Relaxed structures from a DFT study of B on Si's site at the C core of the basal 30° Shockley partial in SiC (P63mc)

They can include metastable forms and reference structures, such as a clean host or a free molecule. Learned potentials proposed many of the starting structures, and made any amorphous part.

The defect in the dipole's cell (BC448Si447, charge +1, net moment 2 μB), relaxed in r2SCAN:
896
Lattice="19.1785 -20.1684 -0.681 18.2296 20.1684 0.7312 0 0 12.3107" pbc="T T T"
C 20.707 -0.311 0.018
Si 17.143 0.31 0.037
Si 20.816 -2.2 0.139
C 15.403 -0.338 0.093
B 11.934 -0.18 0.098
C 17.272 -17.957 0.188
Si 20.84 -17.331 0.194
C 20.889 -15.441 0.248
C 20.897 -5.352 0.246
Si 19.105 -4.729 0.234
C 19.053 -2.834 0.164
C 24.435 -2.797 0.192
Si 15.495 -2.226 0.2
Si 26.212 -2.149 0.21
C 15.554 -15.434 0.284
Si 19.116 -14.808 0.258
C 19.142 -12.913 0.291
C 24.501 -12.923 0.313
Si 15.587 -12.288 0.325
Si 20.927 -12.289 0.291
C 15.594 -10.405 0.327
C 20.933 -10.397 0.303
Si 17.371 -9.773 0.304
Si 22.714 -9.762 0.324
C 17.364 -7.881 0.288
C 22.707 -7.859 0.319
Si 15.585 -7.265 0.303
Si 20.918 -7.244 0.286
C 15.567 -5.382 0.277
Si 13.787 -4.768 0.318
Si 24.473 -4.698 0.281
C 13.751 -2.882 0.286
C 13.806 -12.904 0.365
C 10.258 -10.392 0.431
C 26.287 -10.398 0.384
Si 12.038 -9.775 0.379
Si 28.071 -9.767 0.448
C 12.035 -7.896 0.361
Si 10.255 -7.288 0.423
Si 26.285 -7.214 0.392
C 10.253 -5.418 0.429
C 26.281 -5.298 0.36
Si 10.273 -2.313 0.36
C 28.067 -7.853 0.474
Si 8.489 -4.779 0.502
Si 29.897 -4.702 0.539
C 8.504 -2.893 0.544
C 31.674 -5.348 0.593
C 29.938 -2.799 0.596
Si 8.738 0.256 0.614
C 3.227 -2.842 0.667
Si 5.007 -2.217 0.654
Si 31.756 -2.194 0.683
C 5.086 -0.324 0.752
C 31.877 -0.297 0.829
Si 3.335 0.314 0.777
Si 35.425 0.322 0.833
Si 30.149 0.352 0.897
C 3.43 2.204 0.872
Si 7.052 2.79 0.937
C 8.851 2.127 0.985
C 30.205 2.244 1.021
Si 33.745 2.847 0.957
C 7.089 4.69 0.993
Si 5.303 5.341 0.963
Si 7.11 7.865 1.04
Si 28.488 2.974 1.144
Si 10.694 5.298 1.114
Si 32.022 5.377 1.068
C 10.689 7.215 1.12
C 12.49 4.67 1.242
C 28.489 4.823 1.165
Si 26.708 5.424 1.245
C 26.708 7.297 1.235
Si 12.471 7.853 1.201
Si 28.488 7.906 1.175
C 12.465 9.755 1.212
Si 24.927 10.402 1.231
C 24.931 12.282 1.227
Si 12.474 12.922 1.245
C 24.995 2.255 1.324
Si 12.511 2.74 1.337
C 23.181 4.754 1.326
Si 16.073 5.347 1.323
Si 21.4 5.375 1.345
C 16.052 7.244 1.28
C 21.384 7.266 1.311
Si 17.827 7.876 1.303
Si 23.153 7.9 1.287
C 17.818 9.766 1.291
C 23.15 9.778 1.268
Si 14.249 10.39 1.259
Si 19.597 10.4 1.293
C 14.254 12.292 1.279
C 19.605 12.294 1.301
Si 17.83 12.916 1.308
Si 23.161 12.912 1.273
C 17.855 14.806 1.338
C 23.179 14.795 1.304
Si 16.085 15.438 1.336
Si 21.415 15.434 1.339
C 14.328 2.173 1.413
C 19.703 2.216 1.432
Si 17.911 2.836 1.427
Si 23.215 2.87 1.378
C 17.863 4.725 1.357
C 16.135 17.335 1.396
Si 17.928 17.965 1.415
C 23.345 -0.297 1.538
Si 19.803 0.321 1.542
Si 25.066 0.362 1.455
C 18.006 19.86 1.493
C 12.615 -0.39 1.595
C 18.059 -0.323 1.581
Si 14.418 0.278 1.573
C 19.934 -17.958 1.718
Si 18.171 -17.328 1.736
C 16.397 -2.85 1.739
C 21.731 -2.821 1.701
Si 18.15 -2.211 1.692
Si 23.499 -2.184 1.696
C 18.217 -15.439 1.792
Si 16.45 -14.804 1.822
Si 21.794 -14.814 1.796
C 21.819 -12.915 1.828
Si 18.254 -12.289 1.835
C 18.261 -10.402 1.841
Si 20.04 -9.768 1.839
C 20.032 -7.871 1.827
Si 18.249 -7.254 1.82
C 18.227 -5.366 1.785
C 23.582 -5.332 1.822
Si 16.443 -4.743 1.798
Si 21.781 -4.718 1.779
C 27.204 -2.724 1.822
Si 12.834 -2.261 1.815
C 16.472 -12.913 1.855
Si 12.926 -12.275 1.915
Si 23.606 -12.292 1.85
C 12.928 -10.4 1.909
C 23.61 -10.394 1.869
Si 14.704 -9.773 1.869
Si 25.393 -9.759 1.913
C 14.697 -7.884 1.851
C 25.388 -7.845 1.92
Si 12.915 -7.271 1.889
Si 23.597 -7.231 1.862
C 12.897 -5.388 1.874
Si 27.19 -4.662 1.905
Si 9.365 -9.774 1.979
C 9.364 -7.9 1.967
Si 7.592 -7.273 2.025
Si 28.967 -7.226 2.031
C 7.603 -5.397 2.048
C 28.976 -5.316 2.047
Si 11.116 -4.769 1.953
C 11.073 -2.85 1.967
Si 5.844 -4.746 2.109
Si 7.675 -2.251 2.125
Si 29.045 -2.17 2.133
Si 32.585 -4.723 2.155
C 5.885 -2.852 2.167
C 32.633 -2.824 2.221
Si 2.354 -2.207 2.216
C 7.846 -0.36 2.201
Si 34.436 -2.201 2.262
C 2.426 -0.312 2.293
Si 0.673 0.32 2.314
Si 6.039 0.291 2.279
C 29.253 -0.29 2.429
C 34.522 -0.305 2.36
Si 32.768 0.332 2.393
Si 27.621 0.55 2.409
C 6.129 2.179 2.444
Si 4.348 2.822 2.429
C 32.848 2.22 2.491
C 4.395 4.715 2.486
Si 9.782 2.728 2.611
Si 31.101 2.867 2.562
C 9.791 4.647 2.62
C 31.126 4.751 2.613
Si 8.001 5.312 2.556
C 8.008 7.225 2.582
Si 9.793 7.851 2.649
C 27.613 2.364 2.705
Si 29.373 5.421 2.695
C 29.376 7.294 2.706
C 9.787 9.758 2.676
Si 11.57 10.392 2.742
Si 25.843 2.926 2.833
C 25.827 4.792 2.803
Si 13.39 5.319 2.788
Si 24.05 5.401 2.849
C 13.373 7.226 2.753
C 18.721 7.255 2.849
C 24.043 7.283 2.824
Si 15.152 7.863 2.806
Si 20.492 7.886 2.847
Si 25.817 7.906 2.78
C 15.144 9.758 2.804
C 20.487 9.772 2.831
C 25.816 9.777 2.762
Si 16.926 10.394 2.828
Si 22.262 10.405 2.812
C 11.57 12.302 2.769
C 16.933 12.292 2.841
C 22.27 12.293 2.814
Si 15.155 12.915 2.828
Si 20.498 12.917 2.84
C 11.603 2.115 2.881
C 22.355 2.231 2.937
Si 15.228 2.814 2.942
C 15.187 4.706 2.86
C 20.526 4.736 2.896
Si 18.742 5.361 2.889
C 15.18 14.809 2.859
C 20.52 14.804 2.871
Si 18.753 15.437 2.887
C 18.799 17.332 2.944
C 26.054 -0.249 3.013
C 17.03 2.203 2.974
Si 20.57 2.849 2.957
C 15.385 -0.339 3.122
C 20.701 -0.311 3.102
Si 17.135 0.308 3.086
Si 22.444 0.338 3.058
C 19.051 -2.833 3.245
Si 20.813 -2.199 3.22
Si 11.77 0.229 3.249
C 17.272 -17.956 3.266
Si 20.84 -17.332 3.269
C 20.889 -15.441 3.325
Si 19.116 -14.808 3.336
C 20.896 -5.352 3.325
Si 19.104 -4.729 3.313
C 13.746 -2.876 3.342
C 24.448 -2.787 3.268
Si 15.49 -2.224 3.263
Si 26.233 -2.129 3.291
C 15.554 -15.434 3.361
C 13.807 -12.904 3.443
C 19.142 -12.913 3.368
C 24.5 -12.921 3.39
Si 15.588 -12.287 3.402
Si 20.927 -12.289 3.369
C 15.594 -10.405 3.402
C 20.932 -10.397 3.381
Si 17.371 -9.772 3.381
Si 22.714 -9.763 3.402
C 12.035 -7.896 3.439
C 17.364 -7.88 3.364
C 22.706 -7.86 3.397
Si 15.584 -7.263 3.38
Si 20.918 -7.244 3.365
C 15.565 -5.379 3.352
C 26.282 -5.299 3.436
Si 13.785 -4.765 3.391
Si 24.477 -4.692 3.359
C 10.257 -10.391 3.509
C 26.288 -10.401 3.46
Si 12.038 -9.775 3.455
Si 28.071 -9.768 3.525
Si 10.254 -7.289 3.492
Si 26.285 -7.214 3.468
C 10.249 -5.421 3.5
C 28.067 -7.853 3.551
Si 8.478 -4.791 3.591
Si 29.895 -4.702 3.62
Si 10.23 -2.324 3.609
C 31.673 -5.348 3.671
C 8.476 -2.92 3.653
C 3.226 -2.842 3.738
C 29.935 -2.799 3.683
Si 5.006 -2.218 3.723
Si 31.751 -2.19 3.766
C 5.091 -0.323 3.794
Si 3.337 0.314 3.834
C 31.856 -0.292 3.92
Si 8.597 0.263 3.85
Si 35.428 0.322 3.911
C 3.431 2.204 3.947
Si 30.11 0.362 3.992
Si 7.04 2.805 4.021
Si 33.746 2.848 4.035
Si 5.301 5.345 4.041
C 8.816 2.14 4.082
C 30.206 2.243 4.104
C 7.083 4.698 4.073
Si 32.023 5.377 4.146
Si 7.111 7.862 4.116
C 10.214 -0.515 4.164
Si 28.482 2.935 4.229
C 28.485 4.801 4.246
Si 10.699 5.297 4.19
C 10.69 7.213 4.196
C 12.499 4.681 4.319
Si 26.71 5.419 4.323
C 26.709 7.294 4.313
Si 12.472 7.85 4.276
Si 28.487 7.908 4.253
C 12.465 9.753 4.289
C 23.151 9.778 4.346
Si 14.249 10.389 4.336
Si 24.927 10.403 4.308
C 24.932 12.284 4.303
Si 12.474 12.922 4.322
Si 23.161 12.912 4.348
C 24.997 2.264 4.399
Si 12.533 2.784 4.412
C 17.861 4.723 4.435
C 23.181 4.755 4.404
Si 16.071 5.345 4.4
Si 21.4 5.376 4.422
C 16.05 7.243 4.357
C 21.384 7.266 4.388
Si 17.826 7.875 4.38
Si 23.152 7.9 4.364
C 17.818 9.765 4.369
Si 19.597 10.4 4.371
C 14.254 12.292 4.357
C 19.605 12.294 4.379
Si 17.83 12.916 4.386
C 17.856 14.806 4.417
C 23.178 14.795 4.376
Si 16.085 15.438 4.414
Si 21.415 15.434 4.414
Si 25.106 0.379 4.516
C 14.354 2.187 4.491
C 19.699 2.215 4.51
Si 17.907 2.834 4.505
Si 23.217 2.871 4.454
C 16.135 17.335 4.474
Si 17.928 17.964 4.493
C 23.367 -0.288 4.604
Si 19.789 0.32 4.62
C 18.007 19.86 4.572
C 12.838 -0.371 4.731
C 18.032 -0.32 4.657
Si 14.528 0.294 4.657
C 19.937 -17.959 4.795
Si 18.172 -17.329 4.814
C 16.381 -2.842 4.817
C 21.734 -2.818 4.777
Si 18.139 -2.209 4.769
Si 23.504 -2.177 4.77
C 18.217 -15.44 4.869
Si 16.45 -14.804 4.9
Si 21.791 -14.81 4.874
C 16.471 -12.912 4.933
C 21.818 -12.912 4.906
Si 18.253 -12.289 4.913
Si 23.606 -12.292 4.928
C 18.26 -10.401 4.919
C 23.61 -10.394 4.947
Si 14.709 -9.777 4.947
Si 20.039 -9.767 4.917
C 14.707 -7.895 4.929
C 20.03 -7.871 4.905
Si 18.246 -7.252 4.897
Si 23.597 -7.231 4.938
C 18.222 -5.363 4.863
C 23.583 -5.333 4.897
Si 16.435 -4.737 4.877
Si 21.782 -4.716 4.856
C 27.197 -2.731 4.903
Si 12.873 -2.263 4.886
Si 12.926 -12.273 4.993
C 12.929 -10.398 4.987
Si 25.394 -9.759 4.99
C 9.366 -7.892 5.046
C 25.388 -7.845 4.997
Si 12.932 -7.287 4.966
C 12.929 -5.421 4.952
Si 11.155 -4.84 5.026
Si 27.189 -4.663 4.983
C 11.169 -3.012 5.031
Si 9.366 -9.77 5.057
Si 7.59 -7.277 5.106
Si 28.966 -7.227 5.108
C 7.593 -5.405 5.131
C 28.974 -5.319 5.125
Si 5.832 -4.754 5.188
Si 32.586 -4.724 5.232
C 5.848 -2.868 5.247
Si 7.606 -2.249 5.206
Si 29.023 -2.157 5.214
C 32.637 -2.826 5.297
Si 2.361 -2.207 5.295
Si 34.438 -2.201 5.339
C 7.619 -0.356 5.305
C 2.445 -0.312 5.371
C 34.527 -0.306 5.435
Si 0.681 0.319 5.392
Si 5.934 0.306 5.373
C 29.162 -0.263 5.496
Si 32.777 0.333 5.463
C 6.104 2.192 5.524
Si 4.337 2.834 5.508
C 32.85 2.221 5.568
Si 31.104 2.869 5.637
C 4.389 4.723 5.564
Si 8.003 5.313 5.633
Si 9.8 2.742 5.682
C 9.797 4.656 5.697
C 31.128 4.752 5.69
C 8.008 7.225 5.66
Si 9.793 7.851 5.726
C 27.592 2.366 5.782
Si 29.374 5.423 5.765
C 13.373 7.228 5.832
C 29.377 7.295 5.78
C 9.787 9.758 5.753
C 25.817 9.78 5.839
Si 11.57 10.393 5.818
C 11.57 12.302 5.846
C 10.247 -0.517 5.903
C 11.637 2.153 5.947
Si 25.831 2.933 5.91
C 15.187 4.711 5.943
C 25.822 4.797 5.882
Si 13.39 5.323 5.87
Si 24.048 5.404 5.927
C 18.721 7.255 5.926
C 24.042 7.285 5.901
Si 15.153 7.864 5.884
Si 20.492 7.886 5.924
Si 25.817 7.907 5.857
C 15.144 9.759 5.881
C 20.487 9.772 5.908
Si 16.926 10.394 5.905
Si 22.263 10.405 5.889
C 16.933 12.292 5.919
C 22.271 12.294 5.891
Si 15.155 12.915 5.906
Si 20.498 12.917 5.918
C 15.181 14.809 5.937
C 20.522 14.805 5.949
C 22.357 2.231 6.014
Si 15.23 2.821 6.027
Si 20.571 2.848 6.033
C 20.526 4.736 5.972
Si 18.742 5.361 5.966
Si 18.755 15.438 5.965
C 18.803 17.333 6.022
C 25.967 -0.281 6.079
Si 22.45 0.338 6.126
Si 27.603 0.553 6.084
C 17.032 2.206 6.058
C 15.386 -0.329 6.247
C 20.702 -0.311 6.174
Si 11.868 0.266 6.202
Si 17.136 0.312 6.19
C 17.272 -17.957 6.344
Si 20.839 -17.331 6.349
C 19.049 -2.832 6.32
C 24.435 -2.797 6.347
Si 20.813 -2.199 6.295
C 15.554 -15.434 6.439
C 20.888 -15.441 6.403
Si 19.116 -14.808 6.414
C 19.142 -12.913 6.446
Si 20.926 -12.288 6.447
C 17.362 -7.878 6.443
Si 20.918 -7.243 6.442
C 15.562 -5.374 6.433
C 20.896 -5.351 6.402
Si 19.103 -4.728 6.389
Si 24.473 -4.698 6.437
C 13.739 -2.859 6.441
Si 15.487 -2.217 6.355
Si 26.212 -2.149 6.365
C 13.807 -12.904 6.521
C 24.502 -12.924 6.468
Si 15.587 -12.287 6.481
C 15.593 -10.404 6.483
C 20.932 -10.396 6.459
C 26.288 -10.4 6.538
Si 12.038 -9.774 6.535
Si 17.37 -9.771 6.459
Si 22.714 -9.761 6.479
C 12.034 -7.893 6.517
C 22.706 -7.859 6.474
Si 15.583 -7.26 6.458
Si 26.285 -7.213 6.546
C 26.281 -5.298 6.515
Si 13.781 -4.753 6.474
Si 10.253 -2.317 6.502
C 10.258 -10.391 6.586
Si 28.071 -9.767 6.603
C 28.067 -7.852 6.629
Si 10.254 -7.285 6.579
C 10.252 -5.414 6.585
C 31.674 -5.348 6.748
Si 8.482 -4.783 6.657
Si 29.897 -4.702 6.694
C 8.49 -2.906 6.698
C 3.225 -2.842 6.823
C 29.938 -2.799 6.751
Si 5.005 -2.219 6.811
Si 31.756 -2.194 6.839
Si 8.675 0.25 6.754
C 5.082 -0.325 6.911
Si 3.333 0.314 6.935
C 31.877 -0.297 6.984
Si 35.426 0.322 6.989
C 3.428 2.205 7.027
Si 30.149 0.352 7.052
C 8.849 2.119 7.141
Si 7.053 2.791 7.091
Si 33.745 2.847 7.113
C 7.09 4.689 7.148
Si 5.304 5.341 7.117
C 30.205 2.244 7.177
Si 32.022 5.377 7.224
Si 7.112 7.863 7.193
Si 28.488 2.974 7.3
C 28.489 4.823 7.321
Si 10.697 5.301 7.271
C 10.69 7.216 7.275
Si 28.488 7.907 7.331
C 12.496 4.686 7.404
Si 26.708 5.424 7.4
C 16.052 7.247 7.434
C 26.709 7.298 7.391
Si 12.472 7.857 7.353
Si 23.152 7.9 7.442
C 12.465 9.757 7.366
C 17.819 9.766 7.447
C 23.15 9.778 7.424
Si 14.25 10.391 7.414
Si 19.597 10.401 7.448
Si 24.927 10.402 7.387
C 14.254 12.293 7.435
C 24.931 12.282 7.383
Si 12.474 12.923 7.4
Si 23.161 12.911 7.428
C 24.995 2.255 7.48
Si 12.522 2.785 7.499
Si 23.215 2.87 7.534
C 17.864 4.726 7.513
C 23.181 4.754 7.482
Si 16.075 5.35 7.478
Si 21.4 5.375 7.5
C 21.383 7.266 7.466
Si 17.827 7.877 7.458
C 19.606 12.294 7.456
Si 17.83 12.916 7.463
C 17.856 14.807 7.494
C 23.178 14.794 7.46
Si 16.085 15.439 7.491
Si 21.414 15.433 7.494
Si 25.066 0.362 7.61
C 14.338 2.191 7.575
C 19.703 2.216 7.588
Si 17.912 2.837 7.584
C 16.135 17.335 7.552
Si 17.928 17.965 7.571
C 18.007 19.86 7.649
C 18.049 -0.32 7.74
C 23.344 -0.297 7.693
Si 19.798 0.322 7.699
Si 18.145 -2.209 7.848
Si 14.444 0.3 7.766
C 19.935 -17.958 7.874
Si 18.172 -17.328 7.892
C 18.217 -15.439 7.947
C 18.224 -5.363 7.94
Si 21.78 -4.718 7.934
C 16.389 -2.843 7.896
C 21.73 -2.821 7.856
Si 23.498 -2.184 7.851
C 12.661 -0.344 7.878
Si 16.45 -14.804 7.978
Si 21.794 -14.814 7.951
C 16.472 -12.913 8.01
C 21.819 -12.914 7.983
Si 18.254 -12.289 7.99
Si 23.606 -12.291 8.004
C 18.26 -10.401 7.997
C 23.61 -10.393 8.024
Si 14.704 -9.771 8.025
Si 20.039 -9.767 7.995
C 14.695 -7.881 8.006
C 20.031 -7.87 7.982
Si 12.914 -7.264 8.044
Si 18.247 -7.252 7.975
Si 23.597 -7.23 8.017
C 12.895 -5.376 8.03
C 23.582 -5.332 7.977
Si 16.439 -4.737 7.954
C 27.204 -2.724 7.977
Si 12.826 -2.225 7.975
Si 12.926 -12.274 8.071
C 12.928 -10.399 8.065
Si 9.365 -9.773 8.134
Si 25.393 -9.758 8.067
C 9.364 -7.899 8.123
C 25.388 -7.845 8.075
Si 11.115 -4.754 8.108
Si 27.19 -4.662 8.06
C 11.068 -2.828 8.119
Si 7.592 -7.273 8.182
Si 28.967 -7.225 8.186
C 7.602 -5.398 8.207
C 28.976 -5.316 8.202
Si 5.843 -4.747 8.265
Si 32.585 -4.723 8.311
C 5.884 -2.853 8.324
Si 7.675 -2.256 8.281
Si 29.045 -2.17 8.288
C 32.633 -2.823 8.377
Si 2.356 -2.207 8.373
Si 34.436 -2.201 8.417
C 7.846 -0.364 8.366
Si 6.04 0.29 8.44
C 2.429 -0.312 8.453
C 34.522 -0.305 8.516
Si 0.675 0.32 8.472
Si 32.768 0.331 8.548
C 29.253 -0.29 8.585
Si 27.621 0.551 8.565
C 6.127 2.179 8.597
C 32.848 2.22 8.647
Si 4.347 2.822 8.583
C 4.395 4.715 8.64
Si 31.101 2.867 8.717
Si 7.999 5.315 8.711
C 8.007 7.228 8.738
Si 9.781 2.735 8.768
C 9.79 4.654 8.774
C 31.126 4.751 8.769
Si 9.792 7.855 8.803
C 9.787 9.76 8.831
C 27.613 2.364 8.86
Si 13.397 5.343 8.938
Si 29.373 5.421 8.851
C 13.377 7.241 8.906
C 29.377 7.294 8.861
Si 25.817 7.907 8.936
C 25.816 9.778 8.918
Si 11.57 10.394 8.897
C 11.57 12.303 8.924
C 11.604 2.141 9.039
Si 25.842 2.926 8.988
C 15.189 4.715 9.017
C 25.826 4.793 8.958
Si 18.742 5.362 9.045
Si 24.05 5.401 9.004
C 18.721 7.256 9.004
C 24.043 7.283 8.979
Si 15.155 7.87 8.961
Si 20.492 7.887 9.002
C 15.146 9.762 8.959
C 20.487 9.772 8.986
Si 16.927 10.396 8.983
Si 22.263 10.405 8.967
C 16.934 12.293 8.997
C 22.27 12.293 8.97
Si 15.155 12.916 8.984
Si 20.498 12.917 8.996
C 15.18 14.81 9.015
C 20.521 14.804 9.027
Si 18.754 15.437 9.043
C 17.033 2.206 9.133
C 22.355 2.231 9.093
Si 15.234 2.824 9.103
Si 20.571 2.849 9.113
C 20.526 4.737 9.051
C 18.8 17.332 9.1
C 26.054 -0.249 9.168
Si 22.443 0.338 9.212
C 15.38 -0.331 9.31
C 20.7 -0.311 9.256
Si 17.134 0.311 9.257
C 17.272 -17.957 9.421
Si 20.842 -17.332 9.425
C 19.05 -2.833 9.4
C 24.448 -2.787 9.423
Si 15.488 -2.218 9.425
Si 20.812 -2.199 9.374
Si 26.233 -2.129 9.446
C 15.554 -15.434 9.516
C 20.89 -15.442 9.48
Si 19.117 -14.808 9.491
C 19.142 -12.913 9.523
C 24.498 -12.919 9.545
Si 20.927 -12.289 9.524
C 20.933 -10.397 9.536
Si 17.37 -9.771 9.536
C 17.362 -7.878 9.519
Si 15.582 -7.26 9.535
Si 20.918 -7.244 9.52
C 15.562 -5.374 9.508
C 20.896 -5.352 9.48
Si 13.781 -4.755 9.55
Si 19.103 -4.728 9.468
Si 24.477 -4.692 9.514
C 13.738 -2.858 9.503
Si 11.793 0.266 9.511
C 13.807 -12.904 9.598
Si 15.588 -12.287 9.557
C 15.593 -10.404 9.557
C 26.287 -10.398 9.615
Si 12.038 -9.774 9.61
Si 22.714 -9.762 9.557
C 12.034 -7.894 9.593
C 22.706 -7.86 9.552
Si 10.255 -7.286 9.646
Si 26.285 -7.213 9.623
C 26.282 -5.298 9.591
C 10.257 -10.39 9.664
Si 28.071 -9.766 9.68
C 28.067 -7.852 9.707
C 10.251 -5.416 9.655
Si 8.482 -4.785 9.746
C 31.673 -5.348 9.826
Si 29.895 -4.702 9.775
C 8.485 -2.911 9.81
C 29.934 -2.799 9.839
Si 10.24 -2.302 9.77
C 3.229 -2.841 9.895
Si 5.012 -2.218 9.881
Si 31.751 -2.19 9.922
C 5.105 -0.324 9.96
Si 3.344 0.313 9.995
Si 8.623 0.267 10.015
C 31.856 -0.292 10.075
Si 35.428 0.322 10.067
Si 30.11 0.362 10.147
C 3.433 2.203 10.103
C 8.808 2.15 10.232
Si 7.034 2.809 10.173
Si 33.746 2.848 10.19
C 7.079 4.702 10.226
Si 5.298 5.347 10.195
C 30.206 2.243 10.259
Si 10.695 5.311 10.342
Si 32.023 5.377 10.301
C 10.689 7.222 10.35
Si 7.109 7.866 10.27
C 10.25 -0.493 10.363
Si 28.482 2.935 10.384
C 28.485 4.801 10.402
Si 12.473 7.856 10.432
Si 28.487 7.908 10.409
C 12.466 9.757 10.445
Si 12.537 2.828 10.538
C 12.504 4.718 10.463
Si 26.71 5.419 10.478
C 16.051 7.246 10.513
C 21.384 7.266 10.543
C 26.71 7.295 10.468
Si 17.826 7.877 10.536
Si 23.153 7.9 10.52
C 17.819 9.766 10.524
C 23.151 9.778 10.501
Si 14.25 10.391 10.492
Si 19.597 10.401 10.526
Si 24.927 10.403 10.464
C 14.254 12.293 10.512
C 19.605 12.294 10.534
C 24.932 12.284 10.46
Si 12.474 12.923 10.478
Si 17.83 12.916 10.541
Si 23.161 12.912 10.504
C 23.18 14.796 10.534
C 14.345 2.192 10.645
C 24.997 2.264 10.554
Si 23.217 2.871 10.609
C 17.862 4.725 10.591
C 23.181 4.755 10.559
Si 16.072 5.348 10.557
Si 21.401 5.376 10.578
C 17.856 14.806 10.572
Si 16.085 15.438 10.569
Si 21.416 15.434 10.57
C 16.136 17.335 10.629
Si 17.928 17.965 10.649
Si 25.107 0.379 10.67
C 19.701 2.216 10.667
Si 17.909 2.836 10.663
C 18.007 19.86 10.728
C 18.04 -0.32 10.816
C 23.368 -0.288 10.758
Si 19.793 0.321 10.776
C 21.735 -2.818 10.931
Si 18.142 -2.209 10.925
Si 23.504 -2.177 10.925
Si 14.506 0.295 10.857
C 19.937 -17.959 10.951
Si 18.173 -17.329 10.969
C 18.218 -15.44 11.025
Si 21.792 -14.81 11.03
C 18.223 -5.364 11.018
Si 16.437 -4.74 11.032
Si 21.783 -4.717 11.011
C 16.385 -2.845 10.972
C 12.8 -0.34 11.045
Si 16.45 -14.804 11.056
C 16.472 -12.912 11.088
C 21.818 -12.912 11.061
Si 12.926 -12.273 11.148
Si 18.254 -12.289 11.068
Si 23.606 -12.292 11.084
C 12.929 -10.398 11.142
C 18.26 -10.402 11.074
C 23.61 -10.394 11.102
Si 14.709 -9.778 11.102
Si 20.039 -9.768 11.072
Si 25.393 -9.758 11.146
C 14.706 -7.895 11.084
C 20.03 -7.871 11.06
Si 12.931 -7.289 11.121
Si 18.247 -7.253 11.053
Si 23.597 -7.23 11.094
C 12.928 -5.422 11.107
C 23.583 -5.333 11.052
Si 27.189 -4.663 11.138
C 27.197 -2.731 11.058
Si 12.874 -2.267 11.062
Si 9.366 -9.77 11.212
C 9.367 -7.891 11.2
C 25.388 -7.845 11.153
Si 11.155 -4.84 11.182
C 11.169 -3.011 11.191
Si 7.591 -7.274 11.261
Si 28.966 -7.227 11.264
C 7.596 -5.4 11.287
C 28.974 -5.319 11.281
Si 5.836 -4.751 11.343
Si 32.586 -4.724 11.387
C 5.857 -2.864 11.405
Si 7.619 -2.244 11.363
Si 29.023 -2.157 11.369
C 32.637 -2.826 11.452
Si 2.362 -2.207 11.45
Si 34.438 -2.201 11.494
C 7.664 -0.352 11.48
C 2.446 -0.311 11.526
Si 0.682 0.319 11.547
Si 5.962 0.305 11.537
C 34.526 -0.306 11.59
Si 32.776 0.333 11.618
C 29.162 -0.263 11.652
C 6.109 2.192 11.679
C 32.85 2.221 11.724
Si 4.339 2.832 11.664
C 4.39 4.722 11.719
Si 9.763 2.773 11.822
Si 31.104 2.869 11.792
C 9.779 4.684 11.848
C 31.128 4.752 11.845
Si 7.991 5.327 11.787
C 8.003 7.234 11.815
C 27.592 2.366 11.937
Si 29.374 5.423 11.92
C 29.377 7.295 11.936
Si 9.791 7.853 11.882
C 9.787 9.76 11.91
C 25.822 4.797 12.038
Si 13.389 5.325 12.026
C 13.373 7.231 11.989
Si 15.152 7.865 12.04
Si 25.817 7.907 12.013
C 15.144 9.76 12.037
C 25.817 9.78 11.995
Si 11.57 10.393 11.975
Si 22.263 10.406 12.045
C 11.57 12.303 12.002
C 22.271 12.294 12.047
C 10.406 -0.455 12.075
C 11.59 2.362 12.057
Si 25.831 2.933 12.065
C 15.185 4.711 12.099
C 20.527 4.736 12.128
Si 18.743 5.362 12.122
Si 24.048 5.404 12.082
C 18.721 7.256 12.082
C 24.042 7.285 12.057
Si 20.493 7.887 12.08
C 20.487 9.772 12.064
Si 16.926 10.395 12.061
C 16.933 12.292 12.074
Si 15.155 12.915 12.061
Si 20.498 12.918 12.074
C 15.181 14.809 12.092
C 20.522 14.805 12.104
Si 18.755 15.438 12.12
C 25.967 -0.281 12.234
Si 27.603 0.553 12.239
C 17.029 2.205 12.213
C 22.358 2.231 12.169
Si 15.224 2.819 12.182
Si 20.572 2.849 12.189
C 18.803 17.333 12.178
Si 22.452 0.338 12.281
